Relaxed structures from a DFT study of the Ru vacancy at the coherent twin boundary on (111) in Ru (Fm-3m)

They can include metastable forms and reference structures, such as a clean host or a free molecule. Learned potentials proposed many of the starting structures, and made any amorphous part.

A guest at one site (Ru191), relaxed in r2SCAN:
191
Lattice="8.0305 -4.6364 0 0 9.2729 0 0 0 34.8831" pbc="T T T"
Ru 4.013 -2.317 0.045
Ru 6.695 -2.317 0.045
Ru 2.677 -0.002 0.044
Ru 1.337 2.319 0.044
Ru 4.017 2.319 0.044
Ru 6.689 2.32 0.045
Ru 0 4.633 0.045
Ru 5.354 4.633 0.045
Ru 1.341 6.956 0.045
Ru 5.355 -0.001 0.055
Ru 2.677 4.638 0.055
Ru 8.03 4.636 0.055
Ru 8.028 -3.091 2.239
Ru 4.017 -0.775 2.239
Ru 6.686 -0.769 2.234
Ru 2.677 1.545 2.229
Ru 5.357 1.545 2.239
Ru 1.337 3.867 2.239
Ru 4.016 3.867 2.239
Ru 6.698 3.867 2.234
Ru 2.677 6.175 2.234
Ru 1.336 8.498 2.239
Ru 5.354 -3.091 2.25
Ru 0 6.182 2.25
Ru 2.677 -1.519 4.449
Ru 5.361 -1.55 4.401
Ru 1.344 0.776 4.395
Ru 4.01 0.776 4.395
Ru 6.7 0.769 4.401
Ru 0.023 3.078 4.449
Ru 2.677 3.085 4.395
Ru 5.331 3.078 4.449
Ru 8.023 3.086 4.401
Ru 1.338 5.418 4.401
Ru 4.016 5.418 4.401
Ru 6.685 5.405 4.401
Ru 4.013 -2.318 6.633
Ru 6.693 -2.317 6.633
Ru 0.012 0.007 6.641
Ru 2.677 0.001 6.606
Ru 5.342 0.007 6.641
Ru 1.339 2.318 6.606
Ru 4.014 2.318 6.606
Ru 6.691 2.32 6.633
Ru -0.001 4.635 6.633
Ru 2.677 4.623 6.641
Ru 5.354 4.635 6.633
Ru 1.34 6.955 6.633
Ru 5.354 -3.091 8.762
Ru 6.692 -0.773 8.762
Ru 1.353 -0.745 8.762
Ru 4.001 -0.745 8.762
Ru 0.031 1.544 8.762
Ru 5.322 1.544 8.762
Ru 1.356 3.837 8.762
Ru 3.998 3.837 8.762
Ru 6.692 3.864 8.762
Ru 0 6.182 8.762
Ru 2.677 6.182 8.762
Ru 4.013 -2.318 10.89
Ru 6.693 -2.317 10.89
Ru 0.012 0.007 10.882
Ru 2.677 0.001 10.918
Ru 5.342 0.007 10.882
Ru 1.339 2.318 10.918
Ru 4.014 2.318 10.918
Ru 6.691 2.32 10.89
Ru -0.001 4.635 10.89
Ru 2.677 4.623 10.882
Ru 5.354 4.635 10.89
Ru 1.34 6.955 10.89
Ru 2.677 -1.519 13.075
Ru 5.361 -1.55 13.122
Ru 1.344 0.776 13.128
Ru 4.01 0.776 13.128
Ru 6.7 0.769 13.122
Ru 0.023 3.078 13.075
Ru 2.677 3.085 13.128
Ru 5.331 3.078 13.075
Ru 8.023 3.086 13.122
Ru 1.338 5.418 13.122
Ru 4.016 5.418 13.122
Ru 6.685 5.405 13.122
Ru 5.354 -3.091 15.273
Ru 8.028 -3.091 15.284
Ru 4.017 -0.775 15.284
Ru 6.686 -0.769 15.289
Ru 2.677 1.545 15.295
Ru 5.357 1.545 15.284
Ru 1.337 3.867 15.284
Ru 4.016 3.867 15.284
Ru 6.698 3.867 15.289
Ru 0 6.182 15.273
Ru 2.677 6.175 15.289
Ru 1.336 8.498 15.284
Ru 4.013 -2.317 17.478
Ru 6.695 -2.317 17.478
Ru 2.677 -0.002 17.479
Ru 5.355 -0.001 17.468
Ru 1.337 2.319 17.479
Ru 4.017 2.319 17.479
Ru 6.689 2.32 17.478
Ru 0 4.633 17.478
Ru 2.677 4.638 17.468
Ru 5.354 4.633 17.478
Ru 8.03 4.636 17.468
Ru 1.341 6.956 17.478
Ru 6.692 -3.863 19.67
Ru 5.353 -1.546 19.67
Ru 8.029 -1.545 19.667
Ru 1.338 0.772 19.666
Ru 4.016 0.772 19.666
Ru 6.692 0.773 19.67
Ru 2.677 3.092 19.666
Ru 5.355 3.092 19.667
Ru 1.338 5.409 19.67
Ru 4.016 5.409 19.67
Ru 0 7.727 19.67
Ru 2.677 7.726 19.667
Ru 5.354 -3.091 21.835
Ru 1.339 -0.772 21.837
Ru 4.015 -0.772 21.837
Ru 6.691 -0.772 21.836
Ru 0.001 1.546 21.837
Ru 2.677 1.545 21.84
Ru 5.353 1.546 21.837
Ru 1.339 3.863 21.837
Ru 4.015 3.863 21.837
Ru 6.693 3.864 21.836
Ru 0 6.182 21.835
Ru 2.677 6.181 21.836
Ru 4.016 -2.319 24.064
Ru 6.691 -2.319 24.064
Ru 0 0 24.064
Ru 2.677 0.001 24.063
Ru 5.354 0 24.064
Ru 1.34 2.318 24.063
Ru 4.014 2.318 24.063
Ru 6.693 2.318 24.064
Ru 0 4.637 24.064
Ru 2.677 4.637 24.064
Ru 5.354 4.637 24.064
Ru 1.337 6.954 24.064
Ru 6.693 -3.864 26.203
Ru 2.677 -1.546 26.203
Ru 5.354 -1.545 26.203
Ru 1.338 0.773 26.203
Ru 4.016 0.773 26.203
Ru 6.692 0.773 26.203
Ru 0 3.091 26.203
Ru 2.677 3.091 26.203
Ru 5.354 3.091 26.203
Ru 1.339 5.409 26.203
Ru 4.015 5.409 26.203
Ru 0 7.728 26.203
Ru 4.016 -2.319 28.342
Ru 6.691 -2.319 28.342
Ru 0 0 28.342
Ru 2.677 0.001 28.343
Ru 5.354 0 28.342
Ru 1.34 2.318 28.343
Ru 4.014 2.318 28.343
Ru 6.693 2.318 28.342
Ru 0 4.637 28.342
Ru 2.677 4.637 28.342
Ru 5.354 4.637 28.342
Ru 1.337 6.954 28.342
Ru 5.354 -3.091 30.572
Ru 1.339 -0.772 30.57
Ru 4.015 -0.772 30.57
Ru 6.691 -0.772 30.571
Ru 0.001 1.546 30.57
Ru 2.677 1.545 30.566
Ru 5.353 1.546 30.57
Ru 1.339 3.863 30.57
Ru 4.015 3.863 30.57
Ru 6.693 3.864 30.571
Ru 0 6.182 30.572
Ru 2.677 6.181 30.571
Ru 6.692 -3.863 32.736
Ru 5.353 -1.546 32.736
Ru 8.029 -1.545 32.739
Ru 1.338 0.772 32.741
Ru 4.016 0.772 32.741
Ru 6.692 0.773 32.736
Ru 2.677 3.092 32.741
Ru 5.355 3.092 32.739
Ru 1.338 5.409 32.736
Ru 4.016 5.409 32.736
Ru 0 7.727 32.736
Ru 2.677 7.726 32.739

A guest at one site (Ru191), relaxed in r2SCAN:
191
Lattice="8.0305 -4.6364 0 0 9.2729 0 0 0 34.8831" pbc="T T T"
Ru 4.014 -2.318 0.046
Ru 0 0 0.042
Ru 4.016 2.319 0.046
Ru 0 4.635 0.046
Ru 6.694 -2.316 0.051
Ru 2.678 -0.003 0.051
Ru 5.354 0 0.058
Ru 1.336 2.32 0.051
Ru 6.689 2.319 0.051
Ru 2.677 4.636 0.058
Ru 5.353 4.634 0.051
Ru 1.341 6.955 0.051
Ru 1.336 -0.771 2.233
Ru 4.021 -0.776 2.235
Ru 6.692 -0.766 2.235
Ru 0 1.542 2.233
Ru 5.348 1.542 2.235
Ru 1.339 3.87 2.235
Ru 4.009 3.861 2.235
Ru 6.695 3.865 2.233
Ru 2.682 6.178 2.235
Ru 5.374 -3.102 2.277
Ru 2.657 1.534 2.277
Ru 0 6.205 2.277
Ru 6.698 -3.867 4.419
Ru 2.661 -1.536 4.415
Ru 5.354 -1.548 4.399
Ru 1.333 0.769 4.419
Ru 4.013 0.774 4.399
Ru 6.694 0.774 4.399
Ru 0 3.073 4.415
Ru 2.677 3.088 4.399
Ru 5.369 3.1 4.415
Ru 1.336 5.411 4.399
Ru 4.017 5.41 4.399
Ru 0 7.734 4.419
Ru 4.012 -2.316 6.625
Ru 6.697 -2.305 6.624
Ru 2.685 -0.011 6.624
Ru 5.354 0 6.631
Ru 1.333 2.331 6.624
Ru 4.019 2.32 6.625
Ru 6.678 2.316 6.624
Ru 0 4.632 6.625
Ru 2.677 4.636 6.631
Ru 5.345 4.625 6.624
Ru 1.352 6.953 6.624
Ru 5.363 -3.096 8.748
Ru 1.3 -0.751 8.734
Ru 0 1.501 8.734
Ru 2.668 1.54 8.748
Ru 6.731 3.886 8.734
Ru 0 6.193 8.748
Ru 4.02 -0.775 8.762
Ru 6.692 -0.768 8.762
Ru 5.349 1.543 8.762
Ru 1.338 3.869 8.762
Ru 4.011 3.861 8.762
Ru 2.681 6.18 8.762
Ru 4.012 -2.316 10.882
Ru 6.711 -2.312 10.884
Ru 0 0 10.912
Ru 2.673 -0.019 10.884
Ru 5.354 0 10.897
Ru 1.32 2.324 10.884
Ru 4.019 2.32 10.882
Ru 6.678 2.331 10.884
Ru 0 4.632 10.882
Ru 2.677 4.636 10.897
Ru 5.358 4.617 10.884
Ru 1.353 6.968 10.884
Ru 6.687 -3.861 13.119
Ru 5.359 -1.551 13.114
Ru 2.677 -1.546 13.112
Ru 1.343 0.776 13.119
Ru 4.008 0.771 13.114
Ru 6.694 0.78 13.114
Ru 0 3.091 13.112
Ru 2.672 3.085 13.114
Ru 5.354 3.091 13.112
Ru 1.336 5.416 13.114
Ru 4.023 5.408 13.114
Ru 0 7.722 13.119
Ru 5.353 -3.09 15.286
Ru 1.339 -0.773 15.281
Ru 4.015 -0.773 15.285
Ru 6.692 -0.773 15.285
Ru 0 1.546 15.281
Ru 2.678 1.546 15.286
Ru 5.354 1.546 15.285
Ru 1.338 3.863 15.285
Ru 4.016 3.864 15.285
Ru 6.692 3.863 15.281
Ru 0 6.181 15.286
Ru 2.676 6.182 15.285
Ru 4.016 -2.319 17.477
Ru 6.691 -2.318 17.475
Ru 0 0 17.476
Ru 2.677 0.001 17.475
Ru 5.354 0 17.476
Ru 1.34 2.318 17.475
Ru 4.015 2.318 17.477
Ru 6.693 2.317 17.475
Ru 0 4.637 17.477
Ru 2.677 4.636 17.476
Ru 5.353 4.637 17.475
Ru 1.338 6.954 17.475
Ru 6.693 -3.864 19.668
Ru 2.676 -1.545 19.671
Ru 5.354 -1.546 19.67
Ru 1.338 0.772 19.668
Ru 4.015 0.773 19.67
Ru 6.692 0.773 19.67
Ru 0 3.09 19.671
Ru 2.677 3.091 19.67
Ru 5.354 3.091 19.671
Ru 1.338 5.409 19.67
Ru 4.015 5.409 19.67
Ru 0 7.728 19.668
Ru 5.354 -3.091 21.837
Ru 1.339 -0.773 21.837
Ru 4.015 -0.773 21.837
Ru 6.692 -0.773 21.837
Ru 0 1.547 21.837
Ru 2.676 1.545 21.837
Ru 5.354 1.546 21.837
Ru 1.338 3.863 21.837
Ru 4.016 3.864 21.837
Ru 6.691 3.863 21.837
Ru 0 6.182 21.837
Ru 2.677 6.182 21.837
Ru 4.016 -2.319 24.066
Ru 6.691 -2.319 24.065
Ru 0 0 24.066
Ru 2.677 0.001 24.065
Ru 5.354 0 24.065
Ru 1.339 2.318 24.065
Ru 4.014 2.318 24.066
Ru 6.693 2.318 24.065
Ru 0 4.638 24.066
Ru 2.677 4.636 24.065
Ru 5.354 4.637 24.065
Ru 1.338 6.954 24.065
Ru 6.692 -3.864 26.205
Ru 2.677 -1.545 26.205
Ru 5.354 -1.545 26.205
Ru 1.338 0.773 26.205
Ru 4.016 0.773 26.205
Ru 6.692 0.773 26.205
Ru 0 3.091 26.205
Ru 2.677 3.091 26.205
Ru 5.354 3.091 26.205
Ru 1.339 5.409 26.205
Ru 4.015 5.409 26.205
Ru 0 7.727 26.205
Ru 4.015 -2.318 28.344
Ru 6.692 -2.318 28.343
Ru 0 0 28.344
Ru 2.677 0 28.343
Ru 5.354 0 28.345
Ru 1.338 2.318 28.343
Ru 4.016 2.319 28.344
Ru 6.692 2.318 28.343
Ru 0 4.636 28.344
Ru 2.677 4.636 28.345
Ru 5.354 4.636 28.343
Ru 1.338 6.955 28.343
Ru 5.353 -3.09 30.573
Ru 1.339 -0.773 30.574
Ru 4.015 -0.772 30.572
Ru 6.692 -0.773 30.572
Ru 0 1.546 30.574
Ru 2.678 1.546 30.573
Ru 5.354 1.545 30.572
Ru 1.339 3.864 30.572
Ru 4.015 3.864 30.572
Ru 6.692 3.863 30.574
Ru 0 6.181 30.573
Ru 2.677 6.182 30.572
Ru 6.69 -3.863 32.736
Ru 2.677 -1.545 32.747
Ru 5.353 -1.548 32.738
Ru 1.34 0.774 32.736
Ru 4.013 0.774 32.738
Ru 6.695 0.774 32.738
Ru 0 3.091 32.747
Ru 2.677 3.088 32.738
Ru 5.354 3.091 32.747
Ru 1.336 5.41 32.738
Ru 4.017 5.411 32.738
Ru 0 7.726 32.736

A guest at one site (Ru191), relaxed in r2SCAN:
191
Lattice="8.0305 -4.6364 0 0 9.2729 0 0 0 34.8831" pbc="T T T"
Ru 4.023 -2.323 0.042
Ru 0.003 0.002 0.041
Ru 2.674 0.002 0.041
Ru 5.362 -0.004 0.042
Ru 1.338 2.314 0.041
Ru 6.685 2.313 0.042
Ru -0.001 4.645 0.042
Ru 2.677 4.645 0.042
Ru 5.346 4.633 0.042
Ru 6.713 -2.331 0.086
Ru 3.994 2.306 0.086
Ru 1.338 6.979 0.086
Ru 5.351 -3.089 2.23
Ru 1.338 -0.765 2.245
Ru 6.689 -0.771 2.23
Ru 0.007 1.542 2.245
Ru 2.67 1.542 2.245
Ru 5.357 1.548 2.23
Ru 4.019 3.865 2.23
Ru 0 6.178 2.23
Ru 2.677 6.178 2.23
Ru 4 -0.764 2.252
Ru 1.338 3.846 2.252
Ru 6.708 3.873 2.252
Ru 6.689 -3.861 4.397
Ru 5.354 -1.546 4.399
Ru 8.026 -1.544 4.397
Ru 4.019 0.776 4.397
Ru 6.692 0.773 4.397
Ru 2.681 3.092 4.397
Ru 5.353 3.091 4.399
Ru 1.338 5.41 4.399
Ru 4.015 5.409 4.397
Ru 0.001 7.723 4.397
Ru 2.676 7.723 4.397
Ru 4.016 -2.313 6.624
Ru 6.709 -2.328 6.611
Ru 2.688 -0.007 6.613
Ru 5.349 -0.004 6.624
Ru 1.338 2.331 6.613
Ru 3.998 2.308 6.611
Ru 6.691 2.324 6.624
Ru 0.005 4.635 6.624
Ru 2.672 4.635 6.624
Ru 5.358 4.633 6.624
Ru 8.019 4.63 6.613
Ru 1.338 6.974 6.611
Ru 4.003 -0.766 8.734
Ru 1.338 3.849 8.734
Ru 6.705 3.871 8.734
Ru 5.353 -3.087 8.757
Ru 1.338 -0.769 8.756
Ru 6.688 -0.774 8.757
Ru 0.003 1.544 8.756
Ru 2.674 1.544 8.756
Ru 5.354 1.55 8.757
Ru 4.019 3.862 8.757
Ru 0.003 6.179 8.757
Ru 2.674 6.179 8.757
Ru 6.693 -2.319 10.887
Ru 0.002 0.001 10.897
Ru 2.675 0.001 10.897
Ru 5.353 0.004 10.888
Ru 8.028 -0.002 10.888
Ru 1.338 2.316 10.897
Ru 4.014 2.317 10.887
Ru 6.695 2.317 10.888
Ru 2.68 4.634 10.888
Ru 5.354 4.64 10.888
Ru 1.338 6.956 10.887
Ru 4.012 6.953 10.888
Ru 2.679 -1.545 13.12
Ru 5.351 -1.544 13.121
Ru 1.338 0.773 13.117
Ru 4.016 0.771 13.12
Ru 6.692 0.773 13.112
Ru 0.001 3.092 13.12
Ru 2.675 3.092 13.12
Ru 5.356 3.092 13.121
Ru 8.029 3.092 13.12
Ru 1.338 5.406 13.121
Ru 4.015 5.409 13.112
Ru 6.692 5.407 13.12
Ru 5.354 -3.091 15.286
Ru 8.03 -3.09 15.286
Ru 4.016 -0.773 15.284
Ru 6.692 -0.773 15.286
Ru 2.678 1.546 15.286
Ru 5.354 1.546 15.286
Ru 1.338 3.864 15.284
Ru 4.015 3.864 15.286
Ru 6.692 3.863 15.284
Ru 0 6.182 15.286
Ru 2.677 6.182 15.286
Ru 1.338 8.499 15.286
Ru 4.015 -2.319 17.479
Ru 6.692 -2.318 17.478
Ru 0.001 0 17.479
Ru 2.676 0 17.479
Ru 5.354 0.001 17.479
Ru 1.338 2.318 17.479
Ru 4.016 2.318 17.478
Ru 6.693 2.318 17.479
Ru -0.001 4.636 17.479
Ru 2.677 4.636 17.479
Ru 5.354 4.637 17.479
Ru 1.338 6.954 17.478
Ru 6.692 -3.864 19.671
Ru 2.677 -1.546 19.671
Ru 5.354 -1.546 19.672
Ru 1.338 0.773 19.671
Ru 4.016 0.773 19.671
Ru 6.692 0.773 19.672
Ru 0 3.091 19.671
Ru 2.677 3.091 19.671
Ru 5.353 3.091 19.672
Ru 1.338 5.409 19.672
Ru 4.015 5.409 19.672
Ru 0 7.727 19.671
Ru 5.354 -3.091 21.839
Ru 1.338 -0.772 21.839
Ru 4.015 -0.773 21.839
Ru 6.692 -0.773 21.839
Ru 0 1.545 21.839
Ru 2.677 1.545 21.839
Ru 5.353 1.546 21.839
Ru 1.338 3.864 21.839
Ru 4.015 3.863 21.839
Ru 6.692 3.864 21.839
Ru 0 6.182 21.839
Ru 2.676 6.182 21.839
Ru 4.015 -2.318 24.068
Ru 6.692 -2.318 24.067
Ru 0 0 24.068
Ru 2.677 0 24.068
Ru 5.354 0 24.068
Ru 1.338 2.318 24.068
Ru 4.016 2.318 24.067
Ru 6.692 2.318 24.068
Ru 0 4.636 24.068
Ru 2.677 4.636 24.068
Ru 5.354 4.637 24.068
Ru 1.338 6.954 24.067
Ru 6.692 -3.863 26.206
Ru 2.676 -1.546 26.206
Ru 5.354 -1.546 26.206
Ru 1.338 0.773 26.205
Ru 4.015 0.773 26.206
Ru 6.692 0.773 26.206
Ru 0 3.091 26.206
Ru 2.677 3.091 26.206
Ru 5.353 3.091 26.206
Ru 1.338 5.41 26.206
Ru 4.015 5.409 26.206
Ru 0 7.727 26.206
Ru 4.015 -2.318 28.345
Ru 6.691 -2.318 28.347
Ru -0.001 0 28.347
Ru 2.678 0 28.347
Ru 5.353 0 28.345
Ru 1.338 2.319 28.347
Ru 4.016 2.319 28.347
Ru 6.692 2.319 28.345
Ru 0 4.636 28.345
Ru 2.676 4.636 28.345
Ru 5.354 4.636 28.345
Ru 1.338 6.953 28.347
Ru 5.355 -3.09 30.572
Ru 8.03 -3.09 30.569
Ru 4.015 -0.773 30.58
Ru 6.692 -0.775 30.572
Ru 2.678 1.546 30.569
Ru 5.352 1.547 30.572
Ru 1.338 3.864 30.58
Ru 4.015 3.862 30.572
Ru 6.692 3.864 30.58
Ru 0.002 6.183 30.572
Ru 2.675 6.183 30.572
Ru 1.338 8.499 30.569
Ru 2.679 -1.545 32.742
Ru 5.352 -1.544 32.736
Ru 1.338 0.773 32.732
Ru 4.015 0.771 32.742
Ru 0.002 3.092 32.742
Ru 2.675 3.092 32.742
Ru 5.356 3.092 32.736
Ru 8.029 3.092 32.742
Ru 1.338 5.407 32.736
Ru 6.692 5.407 32.742
Ru 6.692 0.773 32.751
Ru 4.015 5.409 32.751

A guest at one site (Ru191), relaxed in r2SCAN:
191
Lattice="8.0305 -4.6364 0 0 9.2729 0 0 0 34.8831" pbc="T T T"
Ru 6.691 -2.318 0.041
Ru 8.03 0.001 0.041
Ru 6.693 2.319 0.041
Ru 5.355 4.637 0.041
Ru 1.338 6.954 0.041
Ru 4.015 6.954 0.041
Ru 0.014 0.008 0.055
Ru 2.677 0.008 0.057
Ru 5.34 0.008 0.055
Ru 1.345 2.314 0.057
Ru 4.008 2.314 0.057
Ru 2.677 4.62 0.055
Ru 5.354 -3.091 2.229
Ru 8.028 -3.092 2.233
Ru 4.018 -0.774 2.233
Ru 6.691 -0.772 2.234
Ru 5.356 1.544 2.233
Ru 1.338 3.866 2.233
Ru 4.015 3.866 2.233
Ru 6.693 3.864 2.234
Ru 0 6.182 2.229
Ru 2.677 6.181 2.234
Ru 1.336 8.499 2.233
Ru 2.677 -1.531 4.382
Ru 5.355 -1.547 4.4
Ru 1.357 0.784 4.377
Ru 3.996 0.784 4.377
Ru 6.694 0.772 4.4
Ru 0.012 3.084 4.382
Ru 2.677 3.069 4.377
Ru 5.341 3.084 4.382
Ru 8.029 3.09 4.4
Ru 1.338 5.411 4.4
Ru 4.016 5.411 4.4
Ru 6.69 5.409 4.4
Ru 6.684 -2.316 6.62
Ru 0.022 0.013 6.577
Ru 2.677 0.001 6.628
Ru 5.332 0.013 6.577
Ru 8.024 0.006 6.62
Ru 1.339 2.318 6.628
Ru 4.014 2.318 6.628
Ru 6.701 2.321 6.62
Ru 2.677 4.611 6.577
Ru 5.36 4.642 6.62
Ru 1.336 6.946 6.62
Ru 4.017 6.946 6.62
Ru 5.354 -3.091 8.749
Ru 0 6.182 8.749
Ru 1.337 -0.772 8.752
Ru 4.017 -0.772 8.752
Ru 6.689 -0.771 8.754
Ru 0 1.544 8.752
Ru 2.677 1.545 8.762
Ru 5.354 1.544 8.752
Ru 1.34 3.865 8.752
Ru 4.014 3.865 8.752
Ru 6.696 3.866 8.754
Ru 2.677 6.178 8.754
Ru 4.01 -2.315 10.894
Ru 6.698 -2.315 10.894
Ru 0 0 10.889
Ru 2.677 -0.006 10.894
Ru 5.354 0 10.889
Ru 1.334 2.321 10.894
Ru 4.02 2.321 10.894
Ru 6.687 2.322 10.894
Ru 0 4.63 10.894
Ru 2.677 4.636 10.889
Ru 5.354 4.63 10.894
Ru 1.344 6.958 10.894
Ru 6.691 -3.862 13.12
Ru 2.677 -1.546 13.118
Ru 5.353 -1.547 13.12
Ru 1.34 0.774 13.121
Ru 4.013 0.774 13.121
Ru 6.693 0.774 13.12
Ru 0 3.091 13.118
Ru 2.677 3.089 13.121
Ru 5.354 3.091 13.118
Ru 1.337 5.41 13.12
Ru 4.017 5.41 13.12
Ru 0 7.726 13.12
Ru 5.354 -3.091 15.286
Ru 1.338 -0.773 15.288
Ru 4.016 -0.773 15.288
Ru 6.691 -0.772 15.288
Ru 0 1.545 15.288
Ru 2.677 1.545 15.286
Ru 5.354 1.545 15.288
Ru 1.339 3.864 15.288
Ru 4.015 3.864 15.288
Ru 6.693 3.864 15.288
Ru 0 6.182 15.286
Ru 2.677 6.181 15.288
Ru 4.015 -2.318 17.481
Ru 6.692 -2.318 17.481
Ru 0 0 17.48
Ru 2.677 0 17.481
Ru 5.354 0 17.48
Ru 1.339 2.318 17.481
Ru 4.015 2.318 17.481
Ru 6.692 2.318 17.481
Ru 0 4.637 17.481
Ru 2.677 4.636 17.48
Ru 5.354 4.637 17.481
Ru 1.338 6.954 17.481
Ru 6.692 -3.864 19.673
Ru 2.677 -1.546 19.673
Ru 5.354 -1.545 19.673
Ru 1.338 0.773 19.673
Ru 4.015 0.773 19.673
Ru 6.692 0.773 19.673
Ru 0 3.091 19.673
Ru 2.677 3.091 19.673
Ru 5.354 3.091 19.673
Ru 1.339 5.409 19.673
Ru 4.015 5.409 19.673
Ru 0 7.728 19.673
Ru 5.354 -3.091 21.842
Ru 1.339 -0.773 21.841
Ru 4.015 -0.773 21.841
Ru 6.692 -0.773 21.84
Ru 0 1.546 21.841
Ru 2.677 1.545 21.842
Ru 5.353 1.546 21.841
Ru 1.338 3.863 21.841
Ru 4.015 3.863 21.841
Ru 6.692 3.864 21.84
Ru 0 6.182 21.842
Ru 2.677 6.182 21.84
Ru 4.017 -2.319 24.069
Ru 6.691 -2.319 24.069
Ru 0 0 24.069
Ru 2.677 0.001 24.069
Ru 5.353 0 24.069
Ru 1.339 2.318 24.069
Ru 4.014 2.318 24.069
Ru 6.693 2.317 24.069
Ru 0 4.638 24.069
Ru 2.677 4.636 24.069
Ru 5.353 4.638 24.069
Ru 1.337 6.954 24.069
Ru 6.693 -3.864 26.208
Ru 2.677 -1.546 26.209
Ru 5.354 -1.545 26.208
Ru 1.338 0.772 26.21
Ru 4.016 0.772 26.21
Ru 6.691 0.772 26.208
Ru -0.001 3.091 26.209
Ru 2.677 3.092 26.21
Ru 5.354 3.091 26.209
Ru 1.339 5.409 26.208
Ru 4.015 5.409 26.208
Ru 0 7.728 26.208
Ru 4.013 -2.317 28.345
Ru 6.694 -2.317 28.345
Ru 2.677 -0.002 28.345
Ru 1.337 2.319 28.345
Ru 4.017 2.319 28.345
Ru 6.69 2.32 28.345
Ru 0 4.634 28.345
Ru 5.354 4.634 28.345
Ru 1.341 6.956 28.345
Ru 0 0 28.356
Ru 5.354 0 28.356
Ru 2.677 4.637 28.356
Ru 5.354 -3.091 30.581
Ru 1.337 -0.773 30.576
Ru 4.017 -0.773 30.576
Ru 6.693 -0.773 30.572
Ru -0.001 1.544 30.576
Ru 2.677 1.545 30.567
Ru 5.354 1.544 30.576
Ru 1.339 3.865 30.576
Ru 4.015 3.865 30.576
Ru 6.691 3.863 30.572
Ru 0 6.182 30.581
Ru 2.677 6.183 30.572
Ru 5.36 -1.549 32.737
Ru 1.34 0.774 32.734
Ru 4.013 0.774 32.734
Ru 6.698 0.769 32.737
Ru 2.677 3.089 32.734
Ru 8.024 3.087 32.737
Ru 1.339 5.417 32.737
Ru 4.015 5.417 32.737
Ru 6.686 5.405 32.737
Ru 2.677 -1.52 32.778
Ru 0.022 3.078 32.778
Ru 5.332 3.078 32.778
